Relaxed structures from a DFT study of interstitial H in amorphous In-Zn oxide (In:Zn = 1:1)

They can include metastable forms and reference structures, such as a clean host or a free molecule. Learned potentials proposed many of the starting structures, and made any amorphous part.

A periodic cell (HIn36O90Zn36, charge +1), relaxed in r2SCAN:
163
Lattice="12.7925 0 0 0 12.7925 0 0 0 12.7925" pbc="T T T"
Zn 9.236 9.715 0.17
O 2.883 3.975 0.314
O 8.444 5.944 0.435
In 12.546 0.955 0.648
O 1.82 1.28 0.588
Zn 4.776 3.391 0.645
O 11.279 6.346 0.685
In 6.584 6.875 0.701
In 12.746 7.963 0.758
O 8.608 2.677 0.86
O 11.899 3.093 0.851
O 7.454 8.887 0.858
In 5.766 12.595 0.907
O 3.86 11.87 1.051
O 10.553 0.689 1.224
O 1.294 6.455 1.196
O 7.738 0.022 1.314
Zn 12.495 4.946 1.428
O 1.464 10.473 1.353
Zn 9.637 6.143 2.001
In 3.399 9.866 1.969
O 9.544 10.17 1.982
Zn 7.368 1.887 2.2
In 10.308 2.685 2.223
Zn 2.323 3.521 2.2
In 2.493 0.138 2.276
O 5.852 3.16 2.351
O 12.236 8.751 2.54
In 9.521 12.181 2.512
O 0.428 12.732 2.482
O 6.002 6.797 2.669
O 0.78 4.468 2.92
In 7.609 9.449 2.898
O 5.427 9.898 2.939
O 10.142 4.619 3.037
Zn 2.117 6.376 3.016
O 8.957 7.608 3.046
In 0.229 10.608 3.04
O 3.143 8.082 3.065
Zn 10.472 8.821 3.104
O 5.787 0.273 3.201
O 2.91 1.949 3.2
O 3.488 4.835 3.336
O 8.823 1.328 3.422
In 5.59 5.006 3.522
O 2.986 11.421 3.751
O 11.249 11.705 3.828
In 4.833 1.989 3.96
O 11.533 2.157 3.981
O 8.325 11.255 4.073
Zn 4.913 11.436 4.143
Zn 12.445 0.491 4.169
In 4.923 8.151 4.202
Zn 0.049 3.573 4.425
Zn 7.244 12.758 4.547
Zn 10.08 4.916 4.922
O 7.074 8.593 4.852
O 0.827 9.764 4.918
Zn 9.823 1.775 4.987
Zn 8.814 7.642 5.024
O 10.268 9.116 5.048
O 5.638 3.587 5.085
O 1.648 6.329 5.137
O 4.908 6.313 5.282
In 3.137 4.831 5.428
In 10.036 11.178 5.452
O 4.136 0.86 5.586
O 0.928 0.091 5.656
O 1.634 3.321 5.661
O 3.747 9.357 5.735
Zn 2.338 1.497 5.752
O 9.121 3.373 5.832
In 2.293 11.16 5.78
O 5.965 11.405 5.785
O 11.789 4.359 5.921
Zn 12.006 9.153 5.905
O 7.293 1.063 6.136
O 9.601 6.349 6.07
In 1.929 8.164 6.065
O 10.335 0.456 6.324
Zn 0.222 5.749 6.429
In 7.074 9.809 6.532
In 7.103 3.183 6.566
O 12.49 7.569 6.935
O 11.625 10.861 6.962
Zn 12.247 0.129 7.056
In 5.409 0.18 7.12
O 8.635 11.037 7.058
In 5.398 6.253 7.316
In 10.598 3.26 7.38
O 3.805 4.692 7.411
O 1.76 9.849 7.509
In 8.615 0.323 7.648
Zn 0.937 3.126 7.557
O 7.098 4.999 7.61
O 3.202 7.396 7.654
O 6.013 8.433 7.703
O 3.731 11.686 7.675
O 2.377 1.76 7.797
In 10.598 6.97 7.795
In 3.915 9.441 7.933
O 5.74 2.24 7.988
O 12.161 2.04 8.074
O 0.92 5.002 8.241
O 9.501 8.657 8.21
Zn 10.184 10.492 8.329
Zn 0.234 10.46 8.444
O 8.88 2.423 8.476
In 3.877 2.917 8.575
O 10.436 4.956 8.562
O 0.553 12.396 8.706
O 6.81 12.647 8.826
In 2.766 5.88 9.027
In 2.598 0.016 9.061
In 8.389 4.762 9.273
O 9.682 12.311 9.373
O 5.097 6.304 9.459
Zn 12.374 5.281 9.661
O 11.625 10.206 9.74
In 6.388 7.944 9.782
O 4.461 9.309 9.932
In 12.622 1.027 10.043
O 4.263 1.148 9.988
In 6.294 1.663 10.023
O 11.398 6.912 9.995
Zn 9.506 1.557 10.084
Zn 9.168 8.568 10.065
O 3.476 4.135 10.216
O 8.206 6.716 10.169
O 7.545 9.613 10.419
O 6.867 3.698 10.469
In 7.775 11.703 10.513
O 1.698 1.704 10.56
Zn 12.013 8.58 10.678
Zn 5.254 4.9 10.798
O 2.42 6.698 10.926
Zn 10.926 11.513 11.024
O 2.595 11.779 11.029
O 7.928 1.021 11.144
O 11.052 1.761 11.116
O 0.21 4.408 11.245
O 9.619 4.38 11.217
Zn 3.845 7.876 11.206
Zn 1.904 3.464 11.333
Zn 4.157 10.704 11.275
In 9.971 6.423 11.713
Zn 11.337 3.556 11.811
O 10.15 8.531 11.764
O 12.528 12.336 11.807
In 3.219 0.858 11.915
O 5.7 7.804 11.851
O 0.546 9.077 11.942
O 5.927 11.41 11.859
O 9.291 11.459 12.019
Zn 6.48 9.604 12.203
Zn 1.079 10.97 12.239
In 7.825 4.057 12.391
Zn 2.234 5.726 12.523
H 2.422 9.152 12.52
O 3.393 9.223 12.631
O 5.037 1.577 12.72
O 5.84 4.915 12.692
Zn 9.009 0.702 12.756

A periodic cell (HIn36O90Zn36, charge +1), relaxed in HSE06:
163
Lattice="12.7925 0 0 0 12.7925 0 0 0 12.7925" pbc="T T T"
Zn 9.208 9.715 0.162
O 2.886 3.971 0.314
O 8.434 5.946 0.438
O 1.805 1.21 0.556
Zn 4.778 3.391 0.642
In 12.535 0.943 0.658
O 11.27 6.343 0.699
In 6.574 6.862 0.688
In 12.721 7.944 0.774
O 8.599 2.678 0.86
O 11.886 3.07 0.857
O 7.429 8.875 0.858
In 5.759 12.594 0.901
O 3.885 11.843 1.101
O 10.54 0.677 1.217
O 1.274 6.462 1.209
O 7.715 0.023 1.326
O 1.482 10.515 1.375
Zn 12.455 4.93 1.476
Zn 9.614 6.134 2.015
In 3.399 9.869 1.976
O 9.502 10.19 1.972
Zn 7.361 1.895 2.206
In 10.299 2.672 2.221
Zn 2.323 3.529 2.206
In 2.487 0.126 2.263
O 5.842 3.168 2.35
O 12.215 8.798 2.509
In 9.513 12.188 2.518
O 0.426 12.738 2.489
O 5.992 6.769 2.649
O 0.778 4.46 2.935
In 7.603 9.449 2.889
O 5.431 9.886 2.944
O 10.159 4.607 3.033
Zn 2.134 6.383 3.001
O 8.96 7.63 3.031
In 0.23 10.619 3.038
O 3.159 8.09 3.057
Zn 10.457 8.867 3.095
O 5.792 0.291 3.215
O 2.933 1.937 3.157
O 8.835 1.337 3.414
O 3.486 4.838 3.36
In 5.585 4.998 3.521
O 2.985 11.441 3.773
O 11.244 11.696 3.818
In 4.827 1.996 3.956
O 11.533 2.158 3.981
O 8.331 11.257 4.075
Zn 4.917 11.441 4.121
Zn 12.436 0.486 4.169
In 4.932 8.144 4.185
Zn 0.046 3.572 4.449
Zn 7.245 12.757 4.547
O 7.076 8.601 4.845
Zn 10.095 4.893 4.934
O 0.83 9.753 4.904
Zn 9.831 1.767 4.995
Zn 8.829 7.659 5.003
O 10.281 9.129 5.04
O 5.696 3.579 5.054
O 1.648 6.344 5.155
O 4.914 6.322 5.271
In 3.121 4.85 5.43
In 10.04 11.173 5.45
O 4.151 0.923 5.611
O 0.931 0.088 5.66
O 1.644 3.329 5.675
O 3.749 9.355 5.727
Zn 2.337 1.495 5.785
O 9.142 3.358 5.85
In 2.276 11.149 5.767
O 5.954 11.411 5.779
Zn 12.012 9.139 5.908
O 11.803 4.356 5.969
O 9.621 6.363 6.033
O 7.308 1.051 6.142
In 1.952 8.172 6.055
O 10.336 0.421 6.309
In 7.123 3.171 6.549
Zn 0.23 5.761 6.46
In 7.054 9.821 6.509
O 12.469 7.562 6.959
O 11.63 10.852 6.96
O 8.633 11.008 7.047
Zn 12.246 0.134 7.059
In 5.417 0.181 7.106
In 5.423 6.259 7.286
In 10.582 3.279 7.428
O 3.83 4.695 7.384
O 1.767 9.851 7.487
In 8.625 0.296 7.64
Zn 0.924 3.141 7.565
O 7.083 4.988 7.582
O 3.212 7.406 7.64
O 6.013 8.449 7.697
O 3.74 11.694 7.678
O 2.381 1.782 7.819
In 10.585 6.939 7.786
In 3.91 9.447 7.918
O 5.756 2.241 7.97
O 12.154 2.049 8.073
O 9.539 8.627 8.243
O 0.962 5.018 8.283
Zn 10.195 10.465 8.321
Zn 0.242 10.479 8.434
O 8.892 2.352 8.457
In 3.904 2.92 8.544
O 10.295 4.984 8.534
O 0.579 12.409 8.703
O 6.811 12.636 8.812
In 2.844 5.883 9.007
In 2.623 0.034 9.056
In 8.334 4.815 9.267
O 5.113 6.29 9.425
O 9.667 12.28 9.371
O 11.642 10.213 9.741
Zn 12.622 5.441 9.803
In 6.329 7.963 9.785
O 4.426 9.289 9.92
In 12.648 1.019 10.04
O 4.291 1.163 9.983
In 6.327 1.663 9.972
O 11.424 6.884 10.043
Zn 9.519 1.532 10.084
Zn 9.111 8.535 10.072
O 3.517 4.125 10.185
O 8.142 6.723 10.195
O 7.508 9.611 10.413
O 6.902 3.69 10.456
In 7.758 11.694 10.503
O 1.715 1.693 10.553
Zn 11.973 8.601 10.698
Zn 5.28 4.892 10.786
O 2.404 6.667 10.892
Zn 10.906 11.516 11.01
O 2.603 11.789 11.018
O 7.922 1.006 11.127
O 11.093 1.81 11.057
O 9.648 4.401 11.245
Zn 3.791 7.878 11.234
Zn 1.982 3.425 11.332
Zn 4.147 10.695 11.26
O 0.321 4.47 11.373
In 9.972 6.419 11.729
Zn 11.383 3.577 11.807
O 10.121 8.516 11.761
O 12.505 12.345 11.805
In 3.228 0.844 11.904
O 5.658 7.791 11.857
O 5.912 11.398 11.863
O 0.512 9.076 11.982
O 9.265 11.45 12.002
Zn 6.459 9.589 12.203
Zn 1.059 10.98 12.253
In 7.854 4.062 12.384
Zn 2.079 5.681 12.483
H 2.389 9.172 12.543
O 3.358 9.232 12.634
O 5.871 4.894 12.672
Zn 8.973 0.688 12.765
O 5.002 1.554 12.751

A periodic cell (HIn36O90Zn36, charge +1), relaxed in r2SCAN:
163
Lattice="12.7925 0 0 0 12.7925 0 0 0 12.7925" pbc="T T T"
Zn 9.095 9.685 0.125
O 2.876 3.991 0.336
O 8.411 5.891 0.432
In 12.554 0.912 0.615
O 1.805 1.33 0.62
O 11.195 6.183 0.648
In 12.528 7.788 0.644
Zn 4.762 3.384 0.663
In 6.561 6.83 0.698
O 11.89 3.039 0.84
O 7.36 8.877 0.847
H 1.372 9.533 0.796
O 8.609 2.646 0.88
In 5.784 12.652 0.865
O 3.835 12.042 1.043
O 10.573 0.641 1.22
O 1.227 6.453 1.192
O 1.55 10.376 1.244
O 7.744 0.015 1.332
Zn 12.489 4.861 1.434
In 3.587 9.927 1.914
O 9.491 10.133 1.949
Zn 9.573 6.06 2.008
Zn 7.376 1.876 2.24
In 10.315 2.64 2.226
Zn 2.333 3.573 2.223
In 2.524 0.24 2.331
O 5.846 3.15 2.375
O 12.221 8.786 2.383
O 0.485 12.596 2.433
In 9.521 12.139 2.499
O 6.017 6.797 2.682
O 0.764 4.457 2.937
In 7.612 9.415 2.894
Zn 2.119 6.451 2.989
O 8.984 7.577 3.03
O 3.176 8.135 2.998
O 5.479 9.944 3.002
In 0.255 10.553 3.035
O 10.14 4.57 3.053
Zn 10.479 8.822 3.061
O 5.806 0.293 3.216
O 2.911 2.02 3.276
O 3.479 4.895 3.334
O 8.853 1.302 3.43
In 5.586 5.01 3.532
O 2.986 11.409 3.694
O 11.264 11.665 3.804
In 4.859 1.993 4.003
O 11.574 2.11 3.968
Zn 12.467 0.435 4.114
O 8.344 11.239 4.081
In 4.917 8.163 4.202
Zn 4.911 11.481 4.181
Zn 0.05 3.554 4.44
Zn 7.264 12.735 4.557
Zn 10.085 4.904 4.933
O 7.093 8.57 4.858
O 0.823 9.738 4.896
Zn 9.86 1.752 4.991
Zn 8.839 7.632 5.01
O 10.293 9.103 5.006
O 5.653 3.596 5.106
O 1.628 6.357 5.115
O 4.9 6.328 5.279
In 3.115 4.866 5.427
In 10.047 11.163 5.447
O 0.949 0.086 5.623
O 4.125 0.799 5.573
O 1.637 3.337 5.669
O 3.737 9.365 5.724
In 2.306 11.154 5.75
Zn 2.348 1.518 5.753
O 9.143 3.346 5.825
O 5.975 11.399 5.807
O 11.798 4.355 5.93
Zn 11.999 9.13 5.912
O 7.297 1.043 6.145
O 9.625 6.351 6.071
In 1.917 8.164 6.09
O 10.347 0.432 6.332
Zn 0.22 5.755 6.44
In 7.076 9.792 6.537
In 7.126 3.151 6.575
Zn 12.259 0.134 7.026
O 12.485 7.568 6.958
O 11.628 10.841 6.955
In 5.412 0.171 7.14
O 8.647 11.013 7.056
In 5.438 6.229 7.292
In 10.6 3.26 7.389
O 3.804 4.709 7.399
O 1.757 9.871 7.482
Zn 0.955 3.167 7.568
O 7.132 4.979 7.575
In 8.615 0.293 7.663
O 3.177 7.419 7.658
O 6 8.433 7.71
O 3.736 11.685 7.686
O 2.398 1.801 7.793
In 10.589 6.953 7.824
In 3.913 9.445 7.935
O 5.736 2.222 7.998
O 12.182 2.057 8.059
O 0.95 5.036 8.26
O 9.533 8.657 8.26
Zn 10.195 10.489 8.346
Zn 0.24 10.477 8.421
O 8.883 2.4 8.464
In 3.898 2.96 8.589
O 10.42 4.945 8.573
O 0.557 12.416 8.675
O 6.809 12.632 8.846
In 2.599 0.057 9.031
In 2.821 5.936 9.073
In 8.364 4.731 9.27
O 5.106 6.247 9.389
O 9.677 12.283 9.384
Zn 12.419 5.293 9.681
In 6.28 7.946 9.825
O 11.671 10.232 9.754
O 4.401 9.293 9.945
O 4.237 1.147 10.001
In 12.616 1.051 10.008
O 11.394 6.883 10.021
In 6.267 1.638 10.064
Zn 9.484 1.556 10.093
Zn 9.065 8.553 10.087
O 3.463 4.161 10.239
O 8.187 6.683 10.162
O 6.838 3.684 10.462
O 7.465 9.57 10.5
O 1.686 1.698 10.585
In 7.731 11.656 10.551
Zn 11.929 8.586 10.663
Zn 5.254 4.955 10.836
O 2.45 6.756 10.984
Zn 10.891 11.537 11.011
O 2.586 11.78 10.968
O 11.049 1.747 11.103
O 7.929 1.019 11.157
O 9.587 4.318 11.207
Zn 4.208 10.799 11.193
Zn 1.906 3.462 11.348
O 0.209 4.404 11.271
Zn 3.694 8.064 11.473
In 9.883 6.375 11.668
Zn 11.325 3.544 11.807
O 5.64 7.58 11.808
O 10.12 8.482 11.791
O 5.962 11.487 11.844
O 12.53 12.329 11.758
In 3.202 0.845 11.949
Zn 1.064 10.913 11.891
O 0.46 9.061 11.986
O 9.279 11.44 12.023
In 7.8 3.992 12.389
Zn 6.112 9.542 12.362
Zn 2.232 5.734 12.544
O 5.054 1.617 12.661
O 5.84 4.856 12.718
O 4.049 9.483 12.729
Zn 9.008 0.678 12.762

A periodic cell (HIn36O90Zn36, charge +1), relaxed in HSE06:
163
Lattice="12.7925 0 0 0 12.7925 0 0 0 12.7925" pbc="T T T"
Zn 9.068 9.688 0.116
O 2.88 3.986 0.338
O 8.411 5.895 0.434
In 12.543 0.896 0.629
O 1.793 1.255 0.593
Zn 4.768 3.383 0.662
O 11.199 6.201 0.658
In 6.559 6.814 0.686
In 12.534 7.79 0.684
O 11.88 3.018 0.846
O 7.338 8.862 0.846
H 1.325 9.577 0.773
O 8.602 2.644 0.875
In 5.769 12.637 0.866
O 3.854 11.985 1.105
O 10.561 0.628 1.214
O 1.221 6.464 1.211
O 7.716 0.017 1.343
O 1.552 10.372 1.276
Zn 12.451 4.851 1.472
In 3.581 9.902 1.902
O 9.447 10.155 1.941
Zn 9.567 6.062 2.016
Zn 7.367 1.882 2.239
In 10.306 2.63 2.223
Zn 2.332 3.58 2.231
In 2.523 0.223 2.321
O 5.839 3.159 2.378
O 12.196 8.819 2.381
O 0.485 12.594 2.444
In 9.508 12.148 2.507
O 6.007 6.769 2.663
O 0.759 4.449 2.946
In 7.6 9.413 2.882
O 10.155 4.563 3.046
Zn 2.139 6.453 2.983
O 8.98 7.597 3.015
O 3.193 8.134 3
O 5.473 9.926 2.996
In 0.253 10.557 3.041
Zn 10.455 8.868 3.055
O 5.804 0.308 3.232
O 2.931 2.004 3.234
O 8.863 1.313 3.418
O 3.479 4.893 3.361
In 5.582 5.003 3.534
O 2.977 11.427 3.726
O 11.255 11.658 3.797
In 4.852 2.004 3.998
O 11.573 2.11 3.965
Zn 12.459 0.43 4.115
O 8.347 11.244 4.083
In 4.923 8.156 4.194
Zn 4.907 11.478 4.151
Zn 0.047 3.553 4.459
Zn 7.256 12.733 4.558
O 7.09 8.581 4.849
Zn 10.1 4.886 4.943
O 0.822 9.726 4.889
Zn 9.865 1.745 4.994
Zn 8.85 7.648 4.99
O 10.298 9.118 5.001
O 5.702 3.59 5.08
O 1.633 6.369 5.139
O 4.909 6.336 5.276
In 3.105 4.881 5.434
In 10.046 11.16 5.445
O 0.947 0.082 5.631
O 4.141 0.867 5.601
O 1.648 3.344 5.68
O 3.736 9.36 5.722
In 2.285 11.141 5.739
Zn 2.344 1.513 5.785
O 9.16 3.334 5.84
O 5.96 11.405 5.795
Zn 11.999 9.118 5.913
O 11.811 4.35 5.972
O 9.645 6.367 6.039
In 1.933 8.171 6.09
O 7.31 1.034 6.151
O 10.346 0.403 6.318
Zn 0.228 5.764 6.465
In 7.054 9.806 6.512
In 7.143 3.142 6.559
Zn 12.256 0.139 7.03
O 12.469 7.562 6.977
O 11.629 10.835 6.954
O 8.641 10.989 7.044
In 5.419 0.173 7.123
In 5.461 6.235 7.27
In 10.584 3.276 7.429
O 3.825 4.716 7.381
O 1.764 9.877 7.466
Zn 0.941 3.18 7.571
O 7.118 4.967 7.556
In 8.622 0.27 7.654
O 3.179 7.433 7.658
O 6.003 8.448 7.701
O 3.747 11.695 7.692
O 2.399 1.821 7.817
In 10.581 6.929 7.816
In 3.911 9.452 7.921
O 5.746 2.227 7.98
O 12.173 2.066 8.057
O 0.986 5.048 8.298
O 9.574 8.634 8.291
Zn 10.204 10.471 8.34
O 8.893 2.338 8.447
Zn 0.244 10.496 8.409
O 10.29 4.971 8.541
In 3.918 2.966 8.562
O 0.583 12.43 8.677
O 6.809 12.623 8.829
In 2.624 0.073 9.027
In 2.882 5.939 9.057
In 8.32 4.779 9.267
O 5.131 6.247 9.364
O 9.661 12.256 9.378
Zn 12.638 5.439 9.813
In 6.247 7.965 9.821
O 11.693 10.239 9.762
O 4.383 9.283 9.929
In 12.64 1.052 10
O 4.266 1.161 9.999
In 6.301 1.643 10.002
Zn 9.493 1.532 10.091
O 11.42 6.862 10.057
Zn 9.026 8.534 10.089
O 3.504 4.156 10.21
O 8.152 6.687 10.19
O 6.873 3.677 10.45
O 7.438 9.573 10.484
In 7.706 11.652 10.547
O 1.703 1.694 10.576
Zn 11.895 8.601 10.689
Zn 5.281 4.95 10.825
O 11.084 1.797 11.044
O 2.433 6.73 10.955
Zn 10.868 11.542 10.997
O 2.59 11.788 10.962
O 7.919 1.007 11.139
O 9.616 4.341 11.229
Zn 4.195 10.778 11.192
Zn 1.977 3.434 11.348
O 0.309 4.462 11.385
Zn 3.677 8.037 11.465
In 9.887 6.378 11.678
Zn 11.368 3.565 11.805
O 5.623 7.556 11.803
O 10.094 8.476 11.784
O 12.505 12.347 11.75
In 3.205 0.837 11.933
Zn 1.037 10.93 11.866
O 5.949 11.471 11.85
O 0.434 9.072 12.027
O 9.251 11.438 12.007
In 7.833 3.999 12.381
Zn 6.086 9.522 12.367
Zn 2.106 5.697 12.512
O 5.002 1.584 12.715
O 5.874 4.832 12.701
O 4.029 9.46 12.719
Zn 8.97 0.665 12.771

A periodic cell (HIn36O90Zn36, charge +1), relaxed in r2SCAN:
163
Lattice="12.7925 0 0 0 12.7925 0 0 0 12.7925" pbc="T T T"
Zn 9.225 9.726 0.111
H 12.202 11.235 0.142
O 2.896 3.934 0.297
O 8.461 5.901 0.409
Zn 4.803 3.338 0.646
In 12.601 0.904 0.668
O 1.828 1.332 0.679
O 11.333 6.35 0.651
In 6.604 6.853 0.679
O 8.637 2.647 0.835
O 11.91 3.07 0.778
In 0.133 8.023 0.833
O 7.443 8.882 0.83
O 3.788 11.981 1.049
In 5.761 12.577 0.952
O 10.594 0.662 1.217
O 1.374 6.424 1.228
O 7.741 0.006 1.327
O 1.397 10.08 1.396
Zn 12.422 4.963 1.491
In 3.439 9.806 1.882
O 9.557 10.155 1.938
Zn 9.679 6.168 1.95
Zn 7.394 1.878 2.191
In 10.334 2.654 2.197
Zn 2.314 3.5 2.19
In 2.509 0.176 2.385
O 5.868 3.122 2.361
In 9.536 12.161 2.507
O 0.468 12.59 2.482
O 12.224 8.621 2.643
O 6.021 6.781 2.652
O 0.757 4.405 2.884
In 7.605 9.437 2.865
O 5.43 9.908 2.913
O 10.24 4.623 2.957
Zn 2.154 6.389 3.039
O 8.936 7.587 3.021
O 3.191 8.07 3.061
Zn 10.446 8.811 3.092
In 0.257 10.497 3.09
O 5.749 0.233 3.224
O 2.925 1.984 3.257
O 3.49 4.834 3.311
O 8.856 1.322 3.385
In 5.592 4.994 3.494
O 2.965 11.403 3.776
O 11.25 11.652 3.828
In 4.849 1.97 4.001
O 11.556 2.103 3.954
O 8.315 11.237 4.043
Zn 12.45 0.422 4.149
In 4.935 8.146 4.204
Zn 4.881 11.373 4.166
Zn 0.045 3.536 4.401
Zn 7.201 12.69 4.563
Zn 10.075 4.943 4.831
O 7.056 8.598 4.838
Zn 9.828 1.746 4.963
Zn 8.787 7.636 5.003
O 10.235 9.103 5.048
O 0.825 9.744 4.978
O 5.618 3.601 5.082
O 1.663 6.342 5.115
O 4.915 6.306 5.274
In 3.16 4.839 5.411
In 10.01 11.163 5.449
O 1.658 3.328 5.6
O 0.913 0.089 5.674
O 4.115 0.902 5.652
O 9.079 3.375 5.723
Zn 2.309 1.496 5.822
O 11.778 4.399 5.843
O 3.729 9.366 5.756
In 2.282 11.168 5.818
O 5.934 11.386 5.81
Zn 11.969 9.164 5.921
O 9.586 6.331 6.027
O 7.261 1.045 6.115
In 1.902 8.167 6.101
O 10.3 0.435 6.307
Zn 0.196 5.794 6.357
In 7.08 3.157 6.545
In 7.045 9.774 6.554
O 12.454 7.578 6.923
O 11.601 10.865 6.966
O 8.605 11.011 7.04
Zn 12.206 0.125 7.056
In 5.374 0.16 7.164
In 10.519 3.33 7.27
In 5.416 6.222 7.301
Zn 0.95 3.293 7.436
O 3.795 4.677 7.402
In 8.573 0.299 7.628
O 7.113 4.968 7.574
O 1.724 9.886 7.557
O 3.166 7.405 7.663
O 5.994 8.391 7.708
O 3.663 11.72 7.704
O 12.148 2.172 7.839
In 10.564 6.968 7.767
O 2.269 1.834 7.881
In 3.879 9.443 7.939
O 5.747 2.223 8.008
O 0.917 5.102 8.193
O 9.474 8.638 8.219
Zn 10.163 10.468 8.337
O 8.919 2.404 8.454
O 10.378 4.965 8.517
Zn 0.218 10.564 8.487
In 3.883 2.901 8.578
O 0.414 12.55 8.796
O 6.786 12.616 8.837
In 2.787 5.896 9.049
In 2.508 0.032 9.122
In 8.343 4.733 9.27
O 9.628 12.272 9.324
O 5.085 6.223 9.417
Zn 12.282 5.201 9.565
O 11.601 10.257 9.747
In 12.717 1.634 9.784
In 6.258 7.913 9.829
O 4.427 9.269 9.915
O 4.242 1.122 10
Zn 9.533 1.484 10.043
O 11.396 6.839 10.012
In 6.263 1.616 10.074
Zn 9.037 8.501 10.053
O 3.438 4.114 10.217
O 8.139 6.655 10.191
O 7.452 9.582 10.438
O 6.84 3.668 10.472
In 7.789 11.664 10.519
O 1.737 1.563 10.715
O 0.036 3.727 10.694
Zn 11.879 8.598 10.668
Zn 5.226 4.884 10.815
Zn 10.998 11.729 10.909
O 2.485 6.642 10.991
O 2.632 11.72 10.993
O 7.96 1.018 11.124
O 11.126 1.359 11.104
O 9.626 4.292 11.189
Zn 4.295 10.767 11.162
Zn 1.943 3.396 11.364
Zn 3.637 8.06 11.408
In 10.001 6.373 11.698
O 10.066 8.486 11.713
Zn 11.207 3.322 11.797
O 0.511 8.903 11.845
O 5.603 7.747 11.881
O 5.995 11.452 11.883
In 3.232 0.733 12.023
O 9.356 11.475 11.977
Zn 6.352 9.573 12.241
Zn 1.605 10.465 12.208
O 12.543 11.852 12.272
In 7.818 4.019 12.375
Zn 2.432 5.743 12.627
O 3.544 9.543 12.588
Zn 9.014 0.636 12.747
O 5.073 1.549 12.702
O 5.836 4.877 12.703

A periodic cell (HIn36O90Zn36, charge +1), relaxed in HSE06:
163
Lattice="12.7925 0 0 0 12.7925 0 0 0 12.7925" pbc="T T T"
Zn 9.206 9.721 0.113
H 12.154 11.188 0.127
O 2.878 3.919 0.289
O 8.436 5.891 0.402
O 1.804 1.22 0.624
Zn 4.792 3.337 0.628
In 12.576 0.865 0.717
O 11.297 6.263 0.659
In 6.582 6.842 0.661
O 11.862 3.006 0.795
In 12.767 7.838 0.772
O 7.418 8.861 0.836
O 8.599 2.649 0.855
In 5.793 12.609 0.886
O 3.891 11.969 1.076
O 10.559 0.636 1.226
O 1.383 6.444 1.245
O 7.738 12.788 1.331
O 1.596 10.489 1.502
Zn 12.303 4.847 1.58
In 3.519 9.799 1.85
O 9.498 10.172 1.942
Zn 9.608 6.134 1.964
Zn 7.359 1.868 2.213
In 10.289 2.607 2.21
Zn 2.309 3.49 2.207
In 2.485 0.089 2.331
O 5.84 3.142 2.338
O 12.219 8.776 2.467
In 9.519 12.159 2.532
O 6.028 6.758 2.636
O 0.43 12.689 2.551
O 0.748 4.38 2.896
O 10.276 4.605 2.938
In 7.606 9.434 2.859
O 5.446 9.905 2.932
Zn 2.183 6.418 3.029
O 8.975 7.609 3.009
O 3.236 8.088 3.033
Zn 10.469 8.866 3.076
In 0.278 10.559 3.076
O 5.804 0.299 3.239
O 2.951 1.928 3.162
O 3.484 4.837 3.334
O 8.843 1.322 3.398
In 5.582 4.991 3.487
O 11.236 11.646 3.835
O 3.007 11.521 3.89
In 4.822 1.99 3.983
O 11.516 2.116 3.979
O 8.318 11.24 4.068
Zn 4.915 11.424 4.128
Zn 12.414 0.438 4.211
In 4.943 8.15 4.212
Zn 0.041 3.52 4.423
Zn 7.219 12.716 4.577
Zn 10.098 4.913 4.835
O 7.066 8.605 4.829
O 0.837 9.743 4.944
Zn 9.805 1.737 4.991
O 5.689 3.599 5.038
Zn 8.816 7.657 4.981
O 10.272 9.107 5.028
O 1.669 6.368 5.114
O 4.918 6.315 5.276
In 3.143 4.861 5.416
In 10.01 11.149 5.457
O 1.669 3.331 5.6
O 0.9 0.095 5.713
O 4.155 1.045 5.712
Zn 2.309 1.483 5.845
O 9.097 3.376 5.752
O 3.734 9.341 5.764
In 2.274 11.171 5.829
O 5.925 11.414 5.811
O 11.79 4.401 5.874
Zn 11.997 9.177 5.921
O 9.591 6.331 5.997
O 7.293 1.052 6.141
In 1.915 8.18 6.099
O 10.298 0.412 6.316
Zn 0.215 5.803 6.372
In 7.088 3.155 6.537
In 7.013 9.797 6.524
O 12.438 7.575 6.923
O 11.601 10.857 6.972
O 8.599 10.981 7.035
Zn 12.199 0.13 7.085
In 5.376 0.178 7.162
In 10.522 3.343 7.3
In 5.443 6.21 7.286
Zn 0.946 3.292 7.436
O 3.812 4.686 7.38
O 1.721 9.893 7.537
In 8.577 0.277 7.628
O 7.123 4.958 7.573
In 10.556 6.954 7.731
O 3.13 7.419 7.682
O 6.002 8.395 7.688
O 3.656 11.734 7.686
O 2.269 1.847 7.89
O 12.141 2.186 7.871
In 3.87 9.438 7.929
O 5.768 2.241 8.014
O 0.933 5.103 8.203
O 9.518 8.61 8.253
Zn 10.171 10.447 8.337
O 8.94 2.395 8.456
In 3.896 2.9 8.542
O 10.363 4.991 8.523
Zn 0.219 10.581 8.49
O 0.428 12.558 8.809
O 6.786 12.616 8.823
In 2.804 5.894 9.041
In 2.52 0.044 9.115
In 8.338 4.727 9.272
O 9.609 12.245 9.315
O 5.101 6.234 9.387
Zn 12.309 5.212 9.583
In 12.731 1.632 9.799
In 6.255 7.922 9.803
O 11.614 10.244 9.757
O 4.433 9.273 9.892
O 4.258 1.119 9.964
Zn 9.521 1.459 10.039
In 6.268 1.615 10.056
O 11.42 6.818 10.092
Zn 9.044 8.467 10.073
O 3.46 4.113 10.176
O 8.13 6.637 10.192
O 7.462 9.565 10.416
O 6.858 3.656 10.469
In 7.775 11.651 10.495
O 1.767 1.579 10.674
O 0.036 3.72 10.706
Zn 11.882 8.603 10.699
Zn 5.244 4.881 10.781
Zn 10.984 11.714 10.91
O 2.491 6.619 10.99
O 2.635 11.733 10.992
O 7.944 0.995 11.115
O 11.126 1.351 11.077
O 9.617 4.278 11.204
Zn 4.275 10.755 11.165
Zn 1.961 3.402 11.331
Zn 3.647 8.05 11.374
In 9.974 6.344 11.689
Zn 11.207 3.293 11.795
O 10.06 8.451 11.751
O 5.607 7.742 11.858
O 5.999 11.429 11.853
In 3.234 0.738 11.993
O 0.444 8.957 11.973
O 9.327 11.452 11.953
Zn 6.379 9.557 12.213
Zn 1.604 10.489 12.298
O 12.487 11.845 12.299
In 7.809 4.007 12.377
O 5.069 1.553 12.649
Zn 2.418 5.739 12.646
O 3.506 9.517 12.572
Zn 8.995 0.602 12.744
O 5.836 4.875 12.675
